Relaxed structures: Fm-3m CoSi2(111) on P63/mcm Sc5Si3(0001)

13 cells of CoSi2(111) on 3 of Sc5Si3(0001), with [13-4] along [1-100]; the film is strained by +0.9% and +0.9% in the plane and −0.5% along its normal. The learned potential PET-MAD placed the film on the substrate, for up to three pairs of terminations. DFT then relaxed up to 6 Å on each side of the interface, with the rest of the substrate held and the rest of the film rigid, and the same atoms of each slab alone.

The interface (52 Co, 60 Sc and 140 Si atoms), relaxed in r2SCAN+rVV10:
252
Lattice="0 13.6526 0 -11.8235 -6.8263 0 0 0 35.84" pbc="T T F"
Si -10.334 -4.252 7.025
Si -6.395 -2.579 7.03
Sc -8.914 -1.783 7.003
Si -10.861 0.001 7.037
Sc -5.821 -0.001 6.991
Si -2.978 0.001 7.037
Sc -8.916 1.789 6.994
Sc -1.033 1.789 6.994
Si -6.393 2.574 7.025
Si -10.336 4.247 7.03
Si -2.454 4.247 7.03
Sc -4.973 5.043 7.003
Sc -9.762 6.825 6.991
Si -6.92 6.827 7.037
Sc -1.879 6.825 6.991
Sc -4.974 8.615 6.994
Si -2.452 9.401 7.025
Sc -1.032 11.869 7.003
Sc -7.886 -4.548 8.184
Sc -3.944 2.278 8.184
Sc -7.883 4.548 8.183
Sc 0 4.548 8.183
Sc -0.003 9.104 8.184
Sc -3.942 11.374 8.183
Si -9.428 -2.676 9.75
Si -4.792 0.001 9.74
Si -9.429 2.678 9.743
Si -1.547 2.678 9.743
Si -5.487 4.15 9.75
Si -8.733 6.828 9.74
Si -0.851 6.828 9.74
Si -5.488 9.505 9.743
Si -1.546 10.976 9.75
Sc -10.852 -5.143 9.766
Sc -6.912 -1.68 9.769
Sc -9.823 0.002 9.769
Sc -1.941 0.002 9.769
Sc -6.911 1.684 9.766
Sc -10.853 5.147 9.769
Sc -2.971 5.147 9.769
Sc -5.882 6.829 9.769
Sc -2.969 8.51 9.766
Sc -7.884 -4.551 11.185
Sc -3.944 -2.275 11.184
Sc -3.942 2.275 11.185
Sc -7.886 4.552 11.184
Sc -0.003 4.552 11.184
Sc -0.001 9.101 11.185
Sc -8.827 -1.662 12.526
Sc -5.97 0.018 12.529
Sc -8.852 1.653 12.528
Si -2.37 4.143 12.469
Si -7.053 6.809 12.47
Si -2.404 9.53 12.47
Si -6.298 -2.717 12.641
Si -11.03 -0.008 12.638
Si -6.319 2.733 12.641
Sc -4.927 5.128 12.588
Sc -1.977 6.825 12.589
Sc -4.92 8.532 12.588
Sc -0.941 1.669 12.741
Sc -9.909 6.813 12.733
Sc -0.973 12.005 12.734
Si -10.204 -4.118 12.903
Si -3.152 0.054 12.902
Si -10.29 4.076 12.899
Sc -3.713 2.566 14.205
Sc -0.195 4.535 14.168
Sc -7.803 4.731 14.167
Sc -7.748 8.762 14.208
Sc -0.36 9.159 14.204
Sc -3.83 11.223 14.168
Si -9.319 -2.816 15.041
Si -4.725 0.168 15.045
Si -9.602 2.656 15.047
Sc -6.851 -1.615 15.222
Sc -9.802 -0.081 15.216
Sc -6.995 1.711 15.225
Si -5.398 4.314 15.343
Si -1.029 6.83 15.346
Si -5.39 9.342 15.345
Si -1.718 11.007 15.843
Sc -10.798 -5.22 15.923
Sc -1.896 0.092 15.911
Si -1.436 2.819 15.85
Sc -10.947 5.144 15.9
Si -8.664 6.663 15.854
Sc -6.053 6.562 16.749
Sc -2.637 5.135 16.755
Sc -3.108 8.806 16.75
Sc -7.253 -3.81 17.147
Sc -10.871 -2.422 17.15
Sc -11.49 1.382 17.142
Sc -4.879 2.454 17.144
Sc -8.486 3.828 17.149
Sc -4.268 -1.374 17.151
Si -11.819 -6.817 18.282
Si -6.511 -1.532 18.407
Si -9.893 -0.395 18.401
Si -7.223 1.968 18.406
Si -1.104 3.543 18.494
Si -8.198 6.035 18.495
Si -2.495 10.927 18.492
Si -9.283 -4.239 18.576
Si -3.489 0.916 18.575
Si -10.854 3.354 18.575
Si -4.619 4.761 18.567
Si -1.796 7.278 18.568
Si -5.386 8.464 18.568
Co -3.935 6.834 19.008
Co -11.318 -4.722 19.121
Co -8.557 -2.107 19.137
Co -2.061 -0.61 19.12
Co -5.701 0.485 19.137
Co -9.372 1.661 19.145
Co -6.709 4.304 19.118
Co -10.25 5.356 19.123
Co -0.353 5.698 19.12
Co -4.74 10.504 19.119
Co -3.155 3.137 19.169
Co -7.526 8.013 19.169
Co -1.12 9.356 19.17
Si -7.878 0.012 19.895
Si -1.537 1.532 19.929
Si -2.466 5.223 19.946
Si -6.066 6.372 19.946
Si -9.726 7.412 19.929
Si -3.272 8.914 19.947
Si -0.54 11.563 19.93
Si -6.91 -3.571 19.961
Si -10.65 -2.62 19.971
Si -4.217 -1.074 19.971
Si -11.462 0.963 19.962
Si -5.257 2.641 19.961
Si -8.767 3.728 19.972
Si -11.252 -4.723 21.44
Si -8.508 -2.083 21.438
Si -2.096 -0.546 21.441
Si -5.751 0.513 21.439
Si -9.379 1.601 21.443
Si -6.68 4.233 21.438
Si -10.292 5.296 21.441
Si -0.313 5.763 21.437
Si -3.938 6.836 21.406
Si -4.824 10.512 21.438
Si -3.059 3.141 21.461
Si -7.578 7.923 21.461
Si -1.179 9.443 21.462
Co -6.955 -3.628 22.207
Co -10.624 -2.626 22.214
Co -4.221 -1.047 22.213
Co -7.877 0.012 22.179
Co -11.494 1.032 22.207
Co -1.536 1.57 22.203
Co -5.186 2.632 22.206
Co -8.789 3.71 22.215
Co -2.439 5.259 22.202
Co -6.053 6.33 22.202
Co -9.7 7.393 22.204
Co -3.32 8.924 22.203
Co -0.576 11.551 22.205
Si -11.817 -6.812 22.945
Si -0.928 3.678 22.947
Si -4.557 4.736 22.944
Si -8.176 5.818 22.946
Si -1.804 7.353 22.944
Si -5.447 8.431 22.945
Si -2.703 11.026 22.948
Si -9.081 -4.167 22.951
Si -6.352 -1.539 22.955
Si -9.983 -0.53 22.953
Si -3.652 1.062 22.951
Si -7.291 2.11 22.953
Si -10.895 3.149 22.95
Si -6.972 -3.654 24.5
Si -10.61 -2.604 24.5
Si -4.243 -1.029 24.5
Si -7.881 0.022 24.5
Si -11.519 1.072 24.5
Si -1.515 1.597 24.5
Si -5.153 2.647 24.5
Si -8.791 3.697 24.5
Si -2.424 5.273 24.5
Si -6.062 6.323 24.5
Si -9.7 7.373 24.5
Si -3.334 8.948 24.5
Si -0.605 11.574 24.5
Co -9.097 -4.179 25.248
Co -6.369 -1.554 25.248
Co -10.007 -0.504 25.248
Co -0.002 0.021 25.248
Co -3.64 1.072 25.248
Co -7.278 2.122 25.248
Co -10.916 3.172 25.248
Co -0.912 3.697 25.248
Co -4.55 4.747 25.248
Co -8.188 5.797 25.248
Co -1.821 7.373 25.248
Co -5.459 8.423 25.248
Co -2.731 11.048 25.248
Si -11.216 -4.704 26.003
Si -8.487 -2.078 26.003
Si -2.121 -0.503 26.003
Si -5.759 0.547 26.003
Si -9.397 1.597 26.003
Si -3.03 3.173 26.003
Si -6.668 4.223 26.003
Si -10.306 5.273 26.003
Si -0.302 5.798 26.003
Si -3.94 6.848 26.003
Si -7.578 7.899 26.003
Si -1.211 9.474 26.003
Si -4.849 10.524 26.003
Si -9.094 -4.184 27.546
Si -6.366 -1.559 27.546
Si -10.004 -0.509 27.546
Si 0.001 0.016 27.546
Si -3.638 1.067 27.546
Si -7.275 2.117 27.546
Si -10.913 3.167 27.546
Si -0.909 3.692 27.546
Si -4.547 4.742 27.546
Si -8.185 5.792 27.546
Si -1.819 7.368 27.546
Si -5.456 8.418 27.546
Si -2.728 11.043 27.546
Co -11.218 -4.712 28.298
Co -8.489 -2.086 28.298
Co -2.123 -0.511 28.298
Co -5.761 0.539 28.298
Co -9.399 1.59 28.298
Co -3.032 3.165 28.298
Co -6.67 4.215 28.298
Co -10.308 5.265 28.298
Co -0.304 5.79 28.298
Co -3.942 6.841 28.298
Co -7.58 7.891 28.298
Co -1.213 9.466 28.298
Co -4.851 10.516 28.298
Si -6.974 -3.658 28.904
Si -10.612 -2.608 28.904
Si -4.245 -1.032 28.904
Si -7.883 0.018 28.904
Si -11.521 1.068 28.904
Si -1.517 1.593 28.904
Si -5.155 2.643 28.904
Si -8.793 3.694 28.904
Si -2.426 5.269 28.904
Si -6.064 6.319 28.904
Si -9.702 7.369 28.904
Si -3.336 8.945 28.904
Si -0.607 11.57 28.904

The strained slab of Fm-3m CoSi2(111) alone (52 Co and 104 Si atoms), relaxed in r2SCAN+rVV10:
156
Lattice="0 13.6526 0 -11.8235 -6.8263 0 0 0 24" pbc="T T F"
Si -9.078 -4.2 6.833
Si -6.349 -1.574 6.833
Si -9.987 -0.524 6.833
Si -3.621 1.051 6.833
Si -7.259 2.101 6.833
Si -10.897 3.151 6.833
Si -0.892 3.677 6.833
Si -4.53 4.727 6.832
Si -8.168 5.777 6.833
Si -11.806 6.827 6.833
Si -1.802 7.352 6.832
Si -5.44 8.402 6.833
Si -2.711 11.028 6.833
Co -11.194 -4.727 7.46
Co -8.466 -2.102 7.46
Co -2.1 -0.527 7.46
Co -5.738 0.524 7.46
Co -9.376 1.574 7.46
Co -3.009 3.149 7.46
Co -6.647 4.199 7.46
Co -10.285 5.249 7.46
Co -0.281 5.774 7.46
Co -3.919 6.825 7.46
Co -7.556 7.875 7.46
Co -1.19 9.45 7.46
Co -4.828 10.5 7.46
Si -6.95 -3.677 8.188
Si -10.588 -2.627 8.189
Si -4.222 -1.052 8.188
Si -7.86 -0.001 8.188
Si -11.498 1.049 8.188
Si -1.493 1.574 8.188
Si -5.131 2.624 8.188
Si -8.769 3.674 8.188
Si -2.403 5.25 8.188
Si -6.041 6.3 8.188
Si -9.679 7.35 8.188
Si -3.312 8.925 8.188
Si -0.584 11.551 8.188
Si -11.203 -4.731 9.735
Si -8.474 -2.105 9.735
Si -2.107 -0.53 9.735
Si -5.745 0.52 9.735
Si -9.383 1.57 9.735
Si -3.017 3.146 9.735
Si -6.655 4.196 9.735
Si -10.293 5.246 9.735
Si -0.288 5.771 9.735
Si -3.926 6.822 9.735
Si -7.565 7.872 9.735
Si -1.198 9.447 9.735
Si -4.836 10.497 9.735
Co -6.956 -3.679 10.488
Co -10.594 -2.629 10.488
Co -4.227 -1.054 10.488
Co -7.865 -0.003 10.488
Co -11.503 1.047 10.488
Co -1.499 1.572 10.488
Co -5.137 2.622 10.488
Co -8.775 3.672 10.488
Co -2.408 5.248 10.488
Co -6.046 6.298 10.488
Co -9.684 7.348 10.488
Co -3.318 8.923 10.488
Co -0.589 11.549 10.488
Si -9.075 -4.205 11.209
Si -6.346 -1.579 11.209
Si -9.984 -0.529 11.209
Si -3.618 1.046 11.209
Si -7.256 2.096 11.209
Si -10.894 3.147 11.209
Si -0.889 3.672 11.209
Si -4.527 4.722 11.209
Si -8.165 5.772 11.209
Si -11.803 6.822 11.209
Si -1.799 7.348 11.209
Si -5.437 8.398 11.209
Si -2.708 11.023 11.209
Si -6.961 -3.668 12.774
Si -10.599 -2.617 12.774
Si -4.233 -1.042 12.774
Si -7.871 0.008 12.774
Si -11.509 1.058 12.774
Si -1.504 1.584 12.774
Si -5.142 2.634 12.774
Si -8.78 3.684 12.774
Si -2.414 5.259 12.774
Si -6.052 6.309 12.774
Si -9.69 7.36 12.774
Si -3.323 8.935 12.774
Si -0.595 11.56 12.774
Co -11.815 -6.818 13.521
Co -9.087 -4.193 13.521
Co -6.358 -1.567 13.521
Co -9.996 -0.517 13.521
Co -3.63 1.058 13.521
Co -7.268 2.108 13.521
Co -10.906 3.158 13.521
Co -0.901 3.684 13.521
Co -4.539 4.734 13.521
Co -8.177 5.784 13.521
Co -1.811 7.359 13.521
Co -5.449 8.409 13.521
Co -2.72 11.035 13.521
Si -11.205 -4.717 14.276
Si -8.477 -2.092 14.276
Si -2.11 -0.516 14.276
Si -5.748 0.534 14.276
Si -9.386 1.584 14.276
Si -3.02 3.159 14.276
Si -6.658 4.209 14.276
Si -10.296 5.26 14.276
Si -0.291 5.785 14.276
Si -3.929 6.835 14.276
Si -7.567 7.885 14.276
Si -1.201 9.46 14.276
Si -4.839 10.511 14.276
Si -9.084 -4.198 15.819
Si -6.356 -1.572 15.819
Si -9.993 -0.522 15.819
Si -3.627 1.053 15.819
Si -7.265 2.103 15.819
Si -10.903 3.154 15.819
Si -0.899 3.679 15.819
Si -4.537 4.729 15.819
Si -8.175 5.779 15.819
Si -11.812 6.829 15.819
Si -1.808 7.354 15.819
Si -5.446 8.404 15.819
Si -2.718 11.03 15.819
Co -11.207 -4.725 16.571
Co -8.479 -2.1 16.571
Co -2.112 -0.524 16.571
Co -5.75 0.526 16.571
Co -9.388 1.576 16.571
Co -3.022 3.151 16.571
Co -6.66 4.202 16.571
Co -10.298 5.252 16.571
Co -0.293 5.777 16.571
Co -3.931 6.827 16.571
Co -7.569 7.877 16.571
Co -1.203 9.453 16.571
Co -4.841 10.503 16.571
Si -6.963 -3.671 17.178
Si -10.601 -2.621 17.178
Si -4.235 -1.046 17.178
Si -7.873 0.004 17.178
Si -11.511 1.055 17.178
Si -1.506 1.58 17.178
Si -5.144 2.63 17.178
Si -8.783 3.68 17.178
Si -2.416 5.255 17.178
Si -6.054 6.306 17.178
Si -9.692 7.356 17.178
Si -3.325 8.931 17.178
Si -0.597 11.557 17.178

The interface (52 Co, 60 Sc and 140 Si atoms), relaxed in r2SCAN+rVV10:
252
Lattice="0 13.6526 0 -11.8235 -6.8263 0 0 0 35.84" pbc="T T F"
Sc -3.941 -2.27 6.597
Sc -7.882 4.556 6.597
Sc 0 4.557 6.597
Si -10.357 -4.112 7.928
Si -6.259 -2.627 7.937
Si -10.964 -0.09 7.932
Si -3.081 -0.09 7.932
Si -6.416 2.714 7.928
Si -10.201 4.199 7.937
Si -2.318 4.199 7.937
Si -7.022 6.736 7.932
Si -2.475 9.54 7.928
Sc -8.839 -1.722 8.129
Sc -5.913 0.031 8.122
Sc -8.894 1.692 8.132
Sc -1.011 1.692 8.132
Sc -4.898 5.104 8.129
Sc -9.854 6.858 8.122
Sc -1.972 6.858 8.122
Sc -4.952 8.518 8.132
Sc -0.957 11.93 8.129
Sc -7.884 -4.551 9.239
Sc -3.943 2.276 9.239
Sc -0.002 9.102 9.239
Sc -11.82 -2.276 9.444
Sc -7.879 4.551 9.444
Sc -3.938 11.377 9.444
Si -9.402 -2.683 10.829
Si -4.796 0.025 10.825
Si -9.444 2.661 10.825
Si -1.562 2.661 10.825
Si -5.461 4.143 10.829
Si -8.738 6.851 10.825
Si -0.855 6.851 10.825
Si -5.503 9.487 10.825
Si -1.52 10.97 10.829
Sc -10.858 -5.148 10.856
Sc -6.911 -1.671 10.854
Sc -9.815 -0.002 10.856
Sc -1.933 -0.002 10.856
Sc -6.917 1.678 10.856
Sc -10.852 5.156 10.854
Sc -2.97 5.156 10.854
Sc -5.874 6.824 10.856
Sc -2.976 8.504 10.856
Sc -7.882 -4.551 12.266
Sc -3.941 -2.275 12.266
Sc -3.941 2.275 12.266
Sc -7.882 4.551 12.266
Sc 0 4.551 12.266
Sc 0 9.102 12.266
Si -10.321 -4.103 13.745
Sc -8.844 -1.654 13.688
Si -3.108 -0.063 13.745
Sc -5.969 -0.007 13.686
Sc -8.832 1.659 13.689
Sc -0.968 1.651 13.729
Si -2.373 4.13 13.723
Si -10.213 4.165 13.747
Sc -4.884 5.181 13.68
Sc -9.907 6.841 13.726
Si -7.059 6.819 13.721
Sc -2.045 6.83 13.68
Sc -4.891 8.465 13.681
Si -2.39 9.531 13.72
Sc -0.944 11.988 13.726
Si -6.303 -2.713 13.763
Si -11.022 -0.009 13.765
Si -6.32 2.724 13.763
Sc -7.996 -4.581 15.092
Sc -3.856 2.188 15.091
Sc -11.793 2.392 15.091
Sc -0.11 4.529 15.297
Sc -7.841 4.655 15.299
Sc -3.868 11.287 15.3
Si -5.292 4.078 16.175
Si -0.883 7.024 16.176
Si -5.64 9.368 16.182
Si -9.478 -2.658 16.356
Si -4.782 -0.056 16.356
Si -9.384 2.71 16.354
Sc -6.926 -1.751 16.525
Sc -9.874 0.047 16.524
Sc -6.844 1.7 16.525
Sc -10.954 -5.052 16.627
Sc -1.972 -0.137 16.623
Si -1.697 2.599 16.626
Sc -10.719 5.186 16.621
Si -8.724 6.994 16.624
Si -1.401 10.88 16.631
Sc -2.853 5.165 16.838
Sc -5.922 6.71 16.84
Sc -3.044 8.596 16.842
Sc -7.939 -4.343 17.978
Sc -4.094 2.119 17.976
Sc -11.607 2.218 17.976
Si -6.046 3.958 18.351
Si -0.408 6.439 18.356
Si -5.372 10.078 18.359
Si -0.799 3.89 18.601
Si -8.056 5.571 18.602
Si -2.971 11.016 18.602
Si -9.111 -1.757 18.662
Si -5.744 -0.188 18.66
Si -8.787 1.947 18.661
Si -3.941 6.825 18.881
Si -10.036 -5.561 19.057
Si -1.985 0.915 19.052
Si -11.622 4.65 19.054
Co -6.927 -2.06 19.356
Co -10.145 0.202 19.355
Co -6.577 1.858 19.352
Co -11.822 -6.824 19.516
Co -10.567 -3.4 19.482
Co -3.594 -0.622 19.478
Co -9.488 4.025 19.478
Co -1.982 5.589 19.714
Co -5.991 5.748 19.711
Co -3.846 9.141 19.718
Co -2.586 3.017 19.824
Co -7.916 7.553 19.827
Co -1.322 9.907 19.826
Si -4.029 4.675 20.036
Si -2.032 7.825 20.032
Si -5.759 7.979 20.032
Si -7.883 0.001 20.16
Si -8.501 -3.737 20.416
Si -4.907 -2.369 20.377
Si -11.426 -1.391 20.38
Si -4.335 1.336 20.415
Si -0.405 2.119 20.363
Si -10.814 2.408 20.416
Si -7.315 3.763 20.376
Si -9.789 6.116 20.362
Si -1.632 12.247 20.363
Si -7.185 -2.065 21.749
Si -10.026 0.431 21.746
Si -6.445 1.641 21.745
Si -10.799 -3.229 21.856
Si -3.63 -0.905 21.852
Si -0.003 0.001 21.854
Si -9.227 4.14 21.851
Si -5.542 5.231 21.904
Si -1.765 6.243 21.905
Si -4.529 9.011 21.904
Si -2.715 2.574 21.999
Si -8.245 7.887 21.999
Si -0.876 10.025 21.998
Co -3.34 4.7 22.388
Co -6.086 7.369 22.381
Co -2.402 8.412 22.377
Co -7.886 0.002 22.486
Co -8.711 -3.648 22.62
Co -5.098 -2.565 22.603
Co -11.496 -1.126 22.605
Co -4.314 1.107 22.619
Co -0.581 2.102 22.602
Co -10.631 2.542 22.619
Co -7.054 3.694 22.602
Co -9.717 6.273 22.601
Co -1.537 12.104 22.603
Si -9.346 -1.567 23.336
Si -5.795 -0.487 23.335
Si -8.505 2.054 23.335
Si -4.902 3.195 23.343
Si -3.943 6.823 23.279
Si -0.319 7.811 23.345
Si -6.605 9.471 23.342
Si -10.284 -5.251 23.364
Si -2.142 0.546 23.364
Si -1.227 4.181 23.37
Si -11.228 4.702 23.365
Si -7.589 5.794 23.369
Si -3.01 10.494 23.371
Si -8.8 -3.68 24.884
Si -5.162 -2.629 24.884
Si -11.529 -1.054 24.884
Si -7.891 -0.004 24.884
Si -4.253 1.046 24.884
Si -0.615 2.096 24.884
Si -10.62 2.622 24.884
Si -6.981 3.672 24.884
Si -3.344 4.722 24.884
Si -9.71 6.297 24.884
Si -6.072 7.347 24.884
Si -2.434 8.398 24.884
Si -1.525 12.073 24.884
Co -10.313 -5.255 25.631
Co -9.404 -1.58 25.631
Co -5.766 -0.529 25.631
Co -2.128 0.521 25.631
Co -8.494 2.096 25.631
Co -4.856 3.146 25.631
Co -1.218 4.197 25.631
Co -11.223 4.722 25.631
Co -7.585 5.772 25.631
Co -3.947 6.822 25.631
Co -0.309 7.872 25.631
Co -6.675 9.447 25.631
Co -3.037 10.498 25.631
Si -10.923 -3.154 26.386
Si -7.285 -2.104 26.386
Si -3.647 -1.054 26.386
Si -0.009 -0.003 26.386
Si -10.014 0.522 26.386
Si -6.376 1.572 26.386
Si -2.738 2.622 26.386
Si -9.104 4.197 26.386
Si -5.466 5.248 26.386
Si -1.828 6.298 26.386
Si -8.195 7.873 26.386
Si -4.557 8.923 26.386
Si -0.919 9.973 26.386
Si -10.316 -5.26 27.929
Si -9.406 -1.585 27.929
Si -5.768 -0.534 27.929
Si -2.13 0.516 27.929
Si -8.497 2.091 27.929
Si -4.859 3.141 27.929
Si -1.221 4.192 27.929
Si -11.225 4.717 27.929
Si -7.587 5.767 27.929
Si -3.949 6.817 27.929
Si -0.311 7.867 27.929
Si -6.678 9.442 27.929
Si -3.04 10.493 27.929
Co -10.921 -3.162 28.681
Co -7.283 -2.112 28.681
Co -3.645 -1.062 28.681
Co -10.012 0.514 28.681
Co -6.374 1.564 28.681
Co -2.736 2.614 28.681
Co -9.102 4.189 28.681
Co -5.464 5.24 28.681
Co -1.826 6.29 28.681
Co -8.193 7.865 28.681
Co -4.555 8.915 28.681
Co -0.917 9.966 28.681
Co -0.007 13.641 28.681
Si -8.798 -3.683 29.288
Si -5.16 -2.633 29.288
Si -11.527 -1.058 29.288
Si -7.889 -0.008 29.288
Si -4.251 1.042 29.288
Si -0.613 2.093 29.288
Si -10.617 2.618 29.288
Si -6.979 3.668 29.288
Si -3.341 4.718 29.288
Si -9.708 6.293 29.288
Si -6.07 7.344 29.288
Si -2.432 8.394 29.288
Si -1.522 12.07 29.288

The interface (52 Co, 60 Sc and 140 Si atoms), relaxed in r2SCAN+rVV10:
252
Lattice="0 13.6526 0 -11.8235 -6.8263 0 0 0 35.84" pbc="T T F"
Sc -7.88 -4.548 6.821
Sc -11.818 -2.268 6.82
Sc -3.936 -2.268 6.82
Sc -11.821 2.278 6.821
Sc -3.939 2.278 6.821
Sc -7.877 4.558 6.82
Si -10.242 -4.091 8.157
Si -6.298 -2.735 8.155
Si -11.037 0.002 8.158
Si -3.154 0.002 8.158
Si -6.301 2.735 8.157
Si -10.239 4.091 8.155
Si -2.357 4.091 8.155
Si -7.096 6.829 8.158
Si -2.36 9.561 8.157
Sc -8.845 -1.672 8.425
Sc -5.95 -0.001 8.421
Sc -8.844 1.673 8.427
Sc -0.962 1.673 8.427
Sc -4.904 5.154 8.425
Sc -9.891 6.826 8.421
Sc -2.009 6.826 8.421
Sc -4.903 8.499 8.427
Sc -0.963 11.98 8.425
Sc -7.881 -4.55 9.689
Sc -11.821 -2.276 9.689
Sc -11.822 2.276 9.689
Sc -3.94 2.276 9.689
Sc -7.88 4.55 9.689
Sc -3.939 11.377 9.689
Si -9.424 -2.675 11.138
Si -4.792 0.001 11.137
Si -9.425 2.675 11.136
Si -1.543 2.675 11.136
Si -5.483 4.151 11.138
Si -8.733 6.828 11.137
Si -0.851 6.828 11.137
Si -5.484 9.502 11.136
Si -1.542 10.978 11.138
Sc -10.857 -5.156 11.188
Sc -6.918 -1.666 11.188
Sc -9.806 0.001 11.19
Sc -1.924 0.001 11.19
Sc -6.916 1.67 11.188
Sc -10.859 5.16 11.188
Sc -2.976 5.16 11.188
Sc -5.865 6.828 11.19
Sc -2.975 8.496 11.188
Sc -7.911 -4.555 12.612
Sc -3.92 2.249 12.611
Sc -11.809 2.304 12.609
Sc -7.872 4.563 12.609
Sc -0.011 4.554 12.61
Sc -3.937 11.367 12.609
Sc -8.821 1.678 13.948
Si -6.336 -2.707 14.011
Sc -8.863 -1.653 13.952
Si -10.998 0.016 14.01
Sc -5.957 -0.022 13.957
Si -6.308 2.694 14.009
Si -2.405 4.106 14.044
Sc -4.904 5.159 14.027
Sc -2.011 6.825 14.026
Si -7.064 6.861 14.049
Sc -4.904 8.499 14.029
Si -2.349 9.516 14.044
Si -10.316 -4.113 14.068
Si -3.1 -0.052 14.069
Sc -0.988 1.657 14.061
Si -10.225 4.167 14.064
Sc -9.891 6.855 14.059
Sc -0.937 11.968 14.058
Sc -7.984 -4.427 15.597
Sc -3.989 2.132 15.594
Sc -11.67 2.305 15.588
Sc -0.105 4.505 15.576
Sc -7.864 4.663 15.574
Sc -3.848 11.309 15.576
Sc -7.063 -1.723 16.582
Sc -9.781 0.158 16.577
Sc -6.797 1.58 16.581
Si -5.441 4.047 16.721
Si -0.77 6.916 16.722
Si -5.6 9.526 16.729
Si -1.752 2.486 16.827
Sc -2.877 5.117 16.756
Sc -5.949 6.765 16.756
Si -8.784 7.1 16.825
Sc -2.989 8.599 16.756
Si -1.276 10.887 16.823
Si -9.691 -2.526 16.919
Si -4.785 -0.294 16.906
Si -9.175 2.833 16.909
Sc -11.012 -4.971 17.014
Sc -2.004 -0.229 17.008
Sc -10.619 5.201 17.009
Si -8.871 -4.17 18.526
Si -3.767 1.227 18.52
Si -10.991 2.945 18.527
Si -0.957 3.761 18.632
Si -8.076 5.781 18.632
Si -2.773 10.936 18.628
Si -11.818 6.825 18.735
Si -4.629 4.85 18.822
Si -1.873 7.216 18.82
Si -5.301 8.418 18.825
Si -9.935 -0.687 18.95
Si -6.255 -1.442 18.958
Si -7.431 2.123 18.964
Co -6.829 -3.586 19.194
Co -10.602 -2.77 19.213
Co -4.118 -0.975 19.201
Co -11.503 0.887 19.203
Co -1.553 1.584 19.154
Co -5.288 2.7 19.203
Co -8.905 3.742 19.203
Co -9.664 7.38 19.153
Co -0.59 11.507 19.151
Co -7.875 0.001 19.411
Co -2.496 5.188 19.462
Co -6.071 6.402 19.465
Co -3.233 8.89 19.46
Si -11.235 -4.765 20.059
Si -8.446 -2.183 20.122
Si -2.072 -0.532 20.058
Si -5.699 0.599 20.124
Si -9.479 1.582 20.122
Si -3.087 3.109 20.074
Si -6.729 4.276 20.115
Si -10.318 5.287 20.056
Si -0.324 5.675 20.115
Si -7.574 7.954 20.073
Si -1.137 9.412 20.076
Si -4.741 10.524 20.115
Si -3.931 6.825 20.216
Si -1.525 1.579 21.545
Si -9.678 7.367 21.547
Si -0.588 11.532 21.545
Si -6.916 -3.659 21.591
Si -10.587 -2.663 21.593
Si -4.206 -1.022 21.59
Si -11.516 1.003 21.593
Si -5.178 2.656 21.593
Si -8.818 3.684 21.591
Si -7.87 -0.002 21.68
Si -2.424 5.238 21.718
Si -6.056 6.321 21.721
Si -3.301 8.926 21.716
Co -11.221 -4.744 22.319
Co -2.092 -0.528 22.317
Co -3.053 3.118 22.345
Co -10.307 5.268 22.316
Co -7.581 7.92 22.343
Co -1.155 9.439 22.345
Co -8.47 -2.131 22.367
Co -5.731 0.542 22.368
Co -9.414 1.58 22.367
Co -6.7 4.199 22.365
Co -0.27 5.739 22.366
Co -3.929 6.828 22.446
Co -4.819 10.539 22.364
Si -9.112 -4.213 23.116
Si -6.351 -1.567 23.115
Si -9.985 -0.543 23.113
Si -3.61 1.031 23.116
Si -7.284 2.098 23.113
Si -10.899 3.174 23.117
Si -0.916 3.639 23.109
Si -4.562 4.703 23.124
Si -8.2 5.805 23.108
Si -11.815 6.824 23.104
Si -1.778 7.339 23.123
Si -5.454 8.431 23.123
Si -2.681 11.028 23.109
Si -11.203 -4.737 24.662
Si -8.474 -2.111 24.662
Si -2.108 -0.536 24.662
Si -5.746 0.514 24.662
Si -9.384 1.565 24.662
Si -3.017 3.14 24.662
Si -6.655 4.19 24.662
Si -10.293 5.24 24.662
Si -0.289 5.765 24.662
Si -3.927 6.816 24.662
Si -7.565 7.866 24.662
Si -1.198 9.441 24.662
Si -4.836 10.491 24.662
Co -9.082 -4.214 25.409
Co -6.354 -1.589 25.409
Co -9.992 -0.539 25.409
Co -3.625 1.037 25.409
Co -7.263 2.087 25.409
Co -10.901 3.137 25.409
Co -0.896 3.662 25.409
Co -4.535 4.712 25.409
Co -8.172 5.763 25.409
Co -11.81 6.813 25.409
Co -1.806 7.338 25.409
Co -5.444 8.388 25.409
Co -2.716 11.014 25.409
Si -6.959 -3.686 26.165
Si -10.597 -2.636 26.165
Si -4.23 -1.06 26.165
Si -7.868 -0.01 26.165
Si -11.506 1.04 26.165
Si -1.502 1.565 26.165
Si -5.14 2.615 26.165
Si -8.778 3.666 26.165
Si -2.411 5.241 26.165
Si -6.049 6.291 26.165
Si -9.687 7.341 26.165
Si -3.321 8.917 26.165
Si -0.592 11.542 26.165
Si -9.076 -4.215 27.707
Si -6.348 -1.589 27.707
Si -9.986 -0.539 27.707
Si -3.619 1.036 27.707
Si -7.257 2.087 27.707
Si -10.895 3.137 27.707
Si -0.891 3.662 27.707
Si -4.529 4.712 27.707
Si -8.167 5.762 27.707
Si -11.805 6.813 27.707
Si -1.8 7.338 27.707
Si -5.438 8.388 27.707
Si -2.71 11.013 27.707
Co -6.953 -3.691 28.46
Co -10.591 -2.641 28.46
Co -4.224 -1.066 28.46
Co -7.862 -0.016 28.46
Co -11.501 1.035 28.46
Co -1.496 1.56 28.46
Co -5.134 2.61 28.46
Co -8.772 3.66 28.46
Co -2.405 5.235 28.46
Co -6.043 6.286 28.46
Co -9.681 7.336 28.46
Co -3.315 8.911 28.46
Co -0.587 11.537 28.46
Si -11.201 -4.74 29.066
Si -8.472 -2.115 29.066
Si -2.106 -0.539 29.066
Si -5.744 0.511 29.066
Si -9.382 1.561 29.066
Si -3.015 3.136 29.066
Si -6.653 4.186 29.066
Si -10.291 5.237 29.066
Si -0.287 5.762 29.066
Si -3.925 6.812 29.066
Si -7.563 7.862 29.066
Si -1.196 9.437 29.066
Si -4.834 10.488 29.066
